Relaxed structures from a DFT study of Si on As's site at the antiphase boundary on (110) in InAs (F-43m)

They can include metastable forms and reference structures, such as a clean host or a free molecule. Learned potentials proposed many of the starting structures, and made any amorphous part.

A guest at one site (As63In64Si, charge -1), relaxed in r2SCAN:
128
Lattice="8.6396 -6.1091 0 8.6396 6.1091 0 0 0 34.6394" pbc="T T T"
As 4.321 -1.244 1.016
As 8.642 -1.24 1.015
As 12.958 -1.24 1.015
As 8.64 4.866 1.016
In 6.483 -2.769 1.1
In 10.8 -2.774 1.108
In 6.478 3.34 1.1
In 10.8 3.339 1.094
In 8.659 -5.822 3.18
In 4.302 0.288 3.18
In 8.631 0.292 3.177
In 12.97 0.292 3.177
As 10.8 1.81 3.249
As 6.493 -4.296 3.255
As 10.8 -4.275 3.273
As 6.468 1.813 3.255
As 4.329 -1.232 5.328
As 8.659 -1.234 5.309
As 12.941 -1.234 5.309
As 8.631 4.877 5.328
In 6.491 -2.736 5.424
In 6.469 3.373 5.424
In 10.8 3.376 5.408
In 10.8 -2.803 5.525
As 6.485 -4.413 7.534
As 6.476 1.697 7.534
As 10.801 1.712 7.53
In 8.726 -5.894 7.554
Si 10.801 -4.367 7.598
In 8.638 0.137 7.57
In 12.963 0.137 7.57
In 4.236 0.215 7.554
In 4.343 -1.663 9.588
In 8.617 4.446 9.588
As 6.489 -3.257 9.7
As 10.8 -3.252 9.709
In 8.657 -1.683 9.659
In 12.943 -1.683 9.659
As 6.471 2.852 9.7
As 10.8 2.875 9.692
In 2.16 1.227 11.82
In 6.463 1.206 11.821
In 10.8 1.219 11.808
In 15.137 1.206 11.821
As 4.309 -0.317 11.892
As 8.634 -0.295 11.918
As 12.966 -0.295 11.918
As 8.651 5.792 11.892
As 6.483 -3.34 13.985
As 10.8 -3.345 13.999
As 6.478 2.769 13.985
As 10.8 2.765 13.984
In 4.319 -1.813 14.051
In 8.643 -1.813 14.065
In 12.957 -1.813 14.064
In 8.641 4.296 14.051
In 6.478 1.244 16.143
In 10.8 1.243 16.144
In 15.121 1.244 16.143
As 4.321 -0.288 16.22
As 8.639 -0.284 16.226
As 12.961 -0.284 16.226
In 2.16 1.241 16.153
As 8.64 5.821 16.22
As 6.481 -3.341 18.318
As 10.8 -3.341 18.324
As 6.479 2.768 18.318
As 10.8 2.769 18.318
In 4.321 -1.811 18.38
In 8.64 -1.811 18.383
In 12.96 -1.811 18.383
In 8.639 4.298 18.38
In 2.16 1.239 20.469
In 6.48 1.239 20.466
In 10.8 1.24 20.465
In 15.12 1.239 20.466
As 4.32 -0.289 20.556
As 8.64 -0.288 20.558
As 12.96 -0.288 20.558
As 8.64 5.82 20.556
As 6.48 -3.363 22.631
As 10.8 -3.363 22.633
As 6.48 2.746 22.631
As 10.8 2.747 22.631
In 4.32 -1.842 22.712
In 8.64 -1.842 22.713
In 12.96 -1.842 22.713
In 8.64 4.267 22.712
As 4.32 -0.199 24.85
As 8.64 5.91 24.85
As 8.64 -0.199 24.85
As 12.96 -0.199 24.85
In 2.16 1.383 24.9
In 6.48 1.383 24.898
In 10.8 1.383 24.898
In 15.12 1.383 24.898
In 6.48 -2.911 26.986
In 10.8 -2.911 26.986
As 4.32 -1.33 27.03
As 8.64 -1.33 27.03
As 12.96 -1.33 27.03
In 6.48 3.198 26.986
In 10.8 3.198 26.985
As 8.64 4.779 27.03
In 8.64 -5.796 29.171
As 6.48 -4.275 29.25
In 4.32 0.313 29.171
In 8.64 0.313 29.171
In 12.96 0.313 29.171
As 6.48 1.834 29.25
As 10.8 1.834 29.249
As 10.8 -4.275 29.251
As 4.321 -1.24 31.323
As 8.64 -1.241 31.322
As 12.96 -1.241 31.322
As 8.64 4.869 31.323
In 6.48 -2.768 31.418
In 10.8 -2.769 31.419
In 6.48 3.341 31.418
In 10.8 3.342 31.416
In 8.642 -5.826 33.501
In 4.319 0.283 33.501
In 8.639 0.283 33.499
In 12.961 0.283 33.499
As 6.481 -4.296 33.563
As 10.8 -4.294 33.565
As 6.48 1.813 33.563
As 10.8 1.812 33.559

A guest at one site (As63In64Si, charge -1), relaxed in r2SCAN:
128
Lattice="8.6396 -6.1091 0 8.6396 6.1091 0 0 0 34.6394" pbc="T T T"
As 4.333 -1.242 1.013
As 8.64 -1.23 1.006
As 12.948 -1.242 1.013
As 8.64 4.867 1.014
In 6.494 -2.772 1.099
In 10.786 -2.772 1.099
In 6.472 3.348 1.094
In 10.808 3.348 1.095
In 8.64 -5.804 3.165
In 8.64 0.238 3.225
In 4.326 0.293 3.174
In 12.954 0.293 3.174
As 6.493 1.811 3.234
As 10.787 1.81 3.234
As 6.469 -4.296 3.258
As 10.811 -4.297 3.257
As 4.321 -1.246 5.312
Si 8.641 -1.213 5.324
As 12.959 -1.246 5.312
As 8.641 4.879 5.312
In 6.552 -2.687 5.402
In 10.729 -2.689 5.402
In 6.479 3.362 5.397
In 10.802 3.361 5.397
As 6.466 -4.389 7.522
As 10.814 -4.39 7.522
In 8.64 0.136 7.493
As 6.491 1.723 7.546
As 10.79 1.723 7.547
In 8.64 -5.949 7.562
In 4.328 0.145 7.558
In 12.952 0.145 7.558
In 4.341 -1.672 9.642
In 12.941 -1.673 9.642
In 8.64 -1.635 9.619
In 8.64 4.44 9.64
As 6.495 -3.255 9.699
As 10.786 -3.254 9.699
As 6.47 2.873 9.712
As 10.811 2.874 9.713
In 2.161 1.213 11.818
In 6.485 1.215 11.825
In 10.796 1.216 11.825
In 15.12 1.212 11.819
As 4.325 -0.304 11.917
As 8.641 -0.309 11.921
As 12.956 -0.304 11.917
As 8.641 5.802 11.918
As 6.482 -3.345 13.99
As 10.8 -3.345 13.99
As 6.48 2.767 13.994
As 10.801 2.767 13.995
In 4.323 -1.815 14.069
In 8.641 -1.815 14.073
In 12.958 -1.815 14.069
In 8.641 4.294 14.071
As 4.321 -0.287 16.23
As 8.641 -0.287 16.233
As 12.96 -0.287 16.23
In 2.161 1.242 16.151
In 6.481 1.242 16.153
In 10.801 1.242 16.153
In 15.12 1.242 16.151
As 8.641 5.823 16.231
As 6.481 -3.343 18.323
As 10.8 -3.342 18.323
As 6.481 2.767 18.324
As 10.801 2.767 18.324
In 4.321 -1.813 18.389
In 8.641 -1.813 18.391
In 12.96 -1.813 18.389
In 8.64 4.296 18.389
In 2.161 1.238 20.471
In 6.481 1.238 20.471
In 10.8 1.238 20.472
In 15.12 1.238 20.471
As 4.321 -0.29 20.561
As 8.64 -0.29 20.562
As 12.96 -0.29 20.561
As 8.64 5.82 20.561
As 6.48 -3.364 22.634
As 10.8 -3.364 22.634
As 6.48 2.746 22.634
As 10.8 2.746 22.634
In 4.321 -1.843 22.718
In 8.64 -1.844 22.717
In 12.96 -1.843 22.718
In 8.64 4.266 22.717
As 8.64 -0.2 24.849
As 4.321 -0.199 24.852
As 12.96 -0.199 24.852
In 2.16 1.382 24.903
In 6.481 1.382 24.902
In 10.799 1.382 24.902
In 15.12 1.382 24.903
As 8.64 5.91 24.851
In 6.481 -2.911 26.989
In 10.8 -2.911 26.989
As 4.321 -1.33 27.031
As 8.64 -1.329 27.029
As 12.96 -1.33 27.031
In 6.48 3.198 26.988
In 10.8 3.198 26.988
As 8.64 4.779 27.031
In 8.64 -5.795 29.173
As 6.479 -4.276 29.25
As 10.801 -4.276 29.25
In 4.321 0.313 29.173
In 8.64 0.314 29.169
In 12.959 0.313 29.173
As 6.48 1.834 29.249
As 10.8 1.834 29.249
As 4.322 -1.239 31.324
As 8.64 -1.241 31.314
As 12.958 -1.239 31.324
As 8.64 4.869 31.321
In 6.481 -2.768 31.418
In 10.799 -2.768 31.418
In 6.479 3.344 31.417
In 10.801 3.344 31.417
In 8.64 -5.825 33.499
In 4.324 0.287 33.502
In 8.64 0.282 33.493
In 12.955 0.287 33.502
As 6.479 -4.298 33.56
As 10.8 -4.298 33.56
As 6.483 1.817 33.559
As 10.797 1.817 33.559

A guest at one site (As63In64Si, charge -1), relaxed in r2SCAN:
128
Lattice="8.6396 -6.1091 0 8.6396 6.1091 0 0 0 34.6394" pbc="T T T"
As 4.336 -1.247 1.021
As 8.656 -1.24 1
As 12.949 -1.239 0.999
As 8.628 4.863 1.022
In 6.494 -2.763 1.093
In 6.47 3.346 1.093
In 10.802 3.358 1.085
In 10.802 -2.805 1.161
In 8.71 -5.771 3.156
As 6.487 -4.313 3.24
Si 10.803 -4.304 3.246
In 4.255 0.336 3.156
In 8.638 0.291 3.154
In 12.966 0.291 3.154
As 6.477 1.796 3.24
As 10.802 1.813 3.24
In 10.802 -2.779 5.314
As 4.337 -1.231 5.297
As 8.653 -1.219 5.317
As 12.951 -1.219 5.318
As 8.627 4.878 5.297
In 6.493 -2.74 5.38
In 6.471 3.37 5.38
In 10.802 3.384 5.386
In 8.662 -5.962 7.547
As 6.494 -4.388 7.529
As 10.801 -4.357 7.524
In 4.301 0.148 7.547
As 6.469 1.721 7.529
As 10.801 1.725 7.527
In 8.635 0.153 7.559
In 12.967 0.154 7.559
In 4.32 -1.668 9.634
In 8.647 -1.669 9.642
In 12.954 -1.669 9.642
In 8.641 4.441 9.634
As 10.8 -3.256 9.717
As 6.484 -3.247 9.702
As 6.477 2.862 9.702
As 10.8 2.857 9.705
In 2.16 1.208 11.834
In 6.478 1.213 11.824
In 10.8 1.21 11.827
In 15.122 1.213 11.824
As 4.321 -0.312 11.916
As 8.638 -0.307 11.92
As 12.961 -0.307 11.919
As 8.639 5.797 11.916
As 6.48 -3.347 13.993
As 10.799 -3.345 13.998
As 6.478 2.762 13.993
As 10.799 2.764 13.993
In 4.321 -1.818 14.072
In 8.639 -1.817 14.073
In 12.959 -1.817 14.073
In 8.638 4.291 14.072
As 4.319 -0.29 16.231
As 8.639 -0.289 16.232
As 12.959 -0.289 16.232
In 2.159 1.24 16.158
In 6.478 1.239 16.156
In 10.799 1.24 16.155
In 15.119 1.239 16.156
As 8.639 5.819 16.231
As 6.479 -3.344 18.324
As 10.799 -3.343 18.326
As 6.479 2.765 18.324
As 10.799 2.765 18.324
In 4.319 -1.815 18.393
In 8.639 -1.814 18.393
In 12.958 -1.814 18.393
In 8.639 4.294 18.393
In 2.159 1.237 20.476
In 6.479 1.237 20.475
In 10.799 1.237 20.475
In 15.119 1.237 20.475
As 4.319 -0.291 20.563
As 8.639 -0.291 20.563
As 12.959 -0.291 20.563
As 8.639 5.818 20.563
As 6.479 -3.364 22.636
As 10.799 -3.364 22.636
As 6.479 2.745 22.636
As 10.799 2.745 22.636
In 4.319 -1.844 22.722
In 8.639 -1.843 22.722
In 12.959 -1.843 22.722
In 8.639 4.266 22.722
As 4.32 -0.198 24.853
As 8.639 -0.198 24.852
As 12.959 -0.198 24.852
In 2.16 1.383 24.906
In 6.479 1.384 24.907
In 10.799 1.384 24.908
In 15.119 1.384 24.907
As 8.639 5.911 24.853
In 6.48 -2.909 26.993
In 10.8 -2.908 26.99
As 4.321 -1.328 27.033
As 8.64 -1.328 27.032
As 12.96 -1.328 27.032
In 6.48 3.2 26.993
In 10.8 3.201 26.993
As 8.639 4.781 27.033
In 8.642 -5.794 29.179
As 10.801 -4.273 29.249
In 4.32 0.314 29.179
In 8.64 0.316 29.176
In 12.961 0.316 29.176
As 6.482 -4.273 29.253
As 6.479 1.836 29.253
As 10.801 1.834 29.25
As 4.321 -1.24 31.325
As 8.644 -1.235 31.323
As 12.958 -1.235 31.324
As 8.641 4.869 31.325
In 6.485 -2.762 31.422
In 10.801 -2.769 31.422
In 6.477 3.347 31.422
In 10.801 3.344 31.419
In 8.657 -5.826 33.508
In 4.306 0.284 33.508
In 8.632 0.296 33.5
In 12.971 0.297 33.5
As 6.496 -4.295 33.558
As 10.801 -4.279 33.567
As 6.468 1.814 33.559
As 10.801 1.814 33.56

A guest at one site (As63In64Si, charge -1), relaxed in r2SCAN:
128
Lattice="8.6396 -6.1091 0 8.6396 6.1091 0 0 0 34.6394" pbc="T T T"
As 4.326 -1.258 1.006
As 12.959 -1.258 1.007
Si 8.642 -1.241 1.005
As 8.642 4.869 1.007
In 6.552 -2.715 1.076
In 10.733 -2.714 1.078
In 6.48 3.342 1.075
In 10.804 3.342 1.076
In 8.64 -5.801 3.147
In 4.331 0.296 3.138
In 8.639 0.255 3.076
In 12.95 0.297 3.138
As 6.468 -4.296 3.227
As 10.813 -4.298 3.228
As 6.493 1.817 3.249
As 10.787 1.816 3.248
As 4.335 -1.22 5.307
As 8.64 -1.198 5.305
As 12.945 -1.22 5.306
As 8.64 4.888 5.305
In 6.498 -2.74 5.372
In 10.783 -2.739 5.372
In 6.47 3.38 5.379
In 10.81 3.38 5.378
As 6.479 -4.384 7.524
As 10.799 -4.383 7.524
As 6.481 1.732 7.527
As 10.797 1.732 7.527
In 8.639 -5.962 7.558
In 8.639 0.148 7.565
In 4.323 0.152 7.557
In 12.955 0.151 7.557
In 4.321 -1.668 9.642
In 8.639 -1.668 9.648
In 12.957 -1.668 9.642
In 8.639 4.44 9.644
As 6.48 -3.252 9.703
As 10.799 -3.252 9.703
As 6.478 2.861 9.707
As 10.8 2.86 9.707
In 2.16 1.211 11.829
In 6.479 1.211 11.83
In 10.799 1.211 11.83
In 15.118 1.211 11.828
As 4.32 -0.31 11.92
As 8.639 -0.309 11.924
As 12.958 -0.31 11.92
As 8.639 5.801 11.92
As 6.479 -3.347 13.994
As 10.799 -3.347 13.994
As 6.479 2.763 13.994
As 10.799 2.763 13.994
In 4.319 -1.818 14.076
In 8.639 -1.818 14.079
In 12.958 -1.818 14.076
In 8.639 4.291 14.076
As 4.319 -0.29 16.232
As 8.639 -0.29 16.234
As 12.959 -0.29 16.232
In 2.159 1.239 16.159
In 6.479 1.239 16.159
In 10.799 1.24 16.159
In 15.119 1.239 16.159
As 8.639 5.819 16.232
As 6.479 -3.345 18.325
As 10.799 -3.345 18.325
As 6.479 2.765 18.325
As 10.799 2.765 18.325
In 4.32 -1.815 18.396
In 8.639 -1.816 18.396
In 12.959 -1.815 18.396
In 8.639 4.294 18.396
In 2.16 1.236 20.479
In 6.48 1.236 20.479
In 10.799 1.236 20.478
In 15.119 1.236 20.479
As 4.32 -0.292 20.564
As 8.64 -0.292 20.563
As 12.959 -0.292 20.564
As 8.64 5.817 20.564
As 6.48 -3.366 22.637
As 10.8 -3.366 22.637
As 6.48 2.745 22.637
As 10.8 2.745 22.637
In 4.321 -1.844 22.726
In 8.64 -1.845 22.723
In 12.959 -1.844 22.726
In 8.64 4.265 22.726
As 8.64 -0.198 24.848
As 4.321 -0.198 24.854
As 12.96 -0.198 24.854
In 2.161 1.384 24.913
In 6.481 1.384 24.911
In 10.8 1.384 24.91
In 15.12 1.384 24.912
As 8.641 5.912 24.853
In 6.483 -2.908 26.998
In 10.799 -2.908 26.998
As 4.323 -1.328 27.034
As 8.641 -1.325 27.028
As 12.959 -1.328 27.034
In 6.48 3.201 26.995
In 10.802 3.201 26.996
As 8.641 4.779 27.031
In 8.641 -5.795 29.178
In 4.326 0.318 29.181
In 8.641 0.314 29.177
In 12.957 0.318 29.181
As 6.481 -4.277 29.253
As 10.802 -4.277 29.253
As 6.484 1.84 29.253
As 10.799 1.839 29.253
As 4.337 -1.239 31.323
As 8.642 -1.226 31.32
As 12.947 -1.239 31.323
As 8.642 4.871 31.324
In 6.497 -2.768 31.426
In 10.787 -2.769 31.426
In 6.473 3.355 31.422
In 10.811 3.356 31.421
In 8.642 -5.804 33.493
In 4.331 0.293 33.501
In 12.951 0.292 33.501
As 6.495 1.815 33.546
As 10.788 1.816 33.546
As 6.468 -4.3 33.568
As 10.815 -4.298 33.569
In 8.642 0.242 33.556
